Relaxed crystal structures

CdBe4Te5 (R3m), relaxed in r2SCAN+rVV10:
{"group": "R3m", "cell": {"a": 4.087, "c": 51.027}, "sites": [["Cd", "3a", 0, 0, 0], ["Be", "3a", 0, 0, 0.1959], ["Be", "3a", 0, 0, 0.4029], ["Be", "3a", 0, 0, 0.5923], ["Be", "3a", 0, 0, 0.7995], ["Te", "3a", 0, 0, 0.0544], ["Te", "3a", 0, 0, 0.2437], ["Te", "3a", 0, 0, 0.4507], ["Te", "3a", 0, 0, 0.6397], ["Te", "3a", 0, 0, 0.8472]]}

CdBe4Te5 (I-4m2), relaxed in r2SCAN+rVV10:
{"group": "I-4m2", "cell": {"a": 4.075, "c": 88.843}, "sites": [["Cd", "2a", 0, 0, 0], ["Cd", "4e", 0, 0, 0.4579], ["Be", "4e", 0, 0, 0.0786], ["Be", "4e", 0, 0, 0.3902], ["Be", "4e", 0, 0, 0.141], ["Be", "4e", 0, 0, 0.3279], ["Be", "4e", 0, 0, 0.2033], ["Be", "4e", 0, 0, 0.2656], ["Te", "4f", 0, 0.5, 0.021], ["Te", "4f", 0, 0.5, 0.9367], ["Te", "4f", 0, 0.5, 0.0942], ["Te", "4f", 0, 0.5, 0.8746], ["Te", "4f", 0, 0.5, 0.1565], ["Te", "4f", 0, 0.5, 0.8123], ["Te", "4f", 0, 0.5, 0.2188], ["Te", "2d", 0, 0.5, 0.75]]}

CdBe4Te5 (Imm2), relaxed in r2SCAN+rVV10:
{"group": "Imm2", "cell": {"a": 4.074, "b": 20.617, "c": 5.827}, "sites": [["Cd", "2a", 0, 0, 0.963], ["Be", "4d", 0, 0.6061, -0.0292], ["Be", "4d", 0, 0.2051, -0.0339], ["Te", "2b", 0, 0.5, 0.7843], ["Te", "4d", 0, 0.113, 0.7048], ["Te", "4d", 0, 0.6998, 0.7085]]}

CdBe4Te5 (Imm2), relaxed in r2SCAN+rVV10:
{"group": "Imm2", "cell": {"a": 4.074, "b": 61.824, "c": 5.828}, "sites": [["Cd", "2a", 0, 0, 0.963], ["Cd", "4d", 0, 0.6023, 0.9662], ["Be", "4d", 0, 0.535, 0.9756], ["Be", "4d", 0, 0.0681, 0.9756], ["Be", "4d", 0, 0.1386, 0.9762], ["Be", "4d", 0, 0.671, 0.9718], ["Be", "4d", 0, 0.2019, 0.9692], ["Be", "4d", 0, 0.7343, 0.9692], ["Te", "2b", 0, 0.5, 0.7855], ["Te", "4d", 0, 0.0381, 0.705], ["Te", "4d", 0, 0.5648, 0.7043], ["Te", "4d", 0, 0.1033, 0.7875], ["Te", "4d", 0, 0.6403, 0.7109], ["Te", "4d", 0, 0.17, 0.7145], ["Te", "4d", 0, 0.7025, 0.7159], ["Te", "4d", 0, 0.2339, 0.716]]}
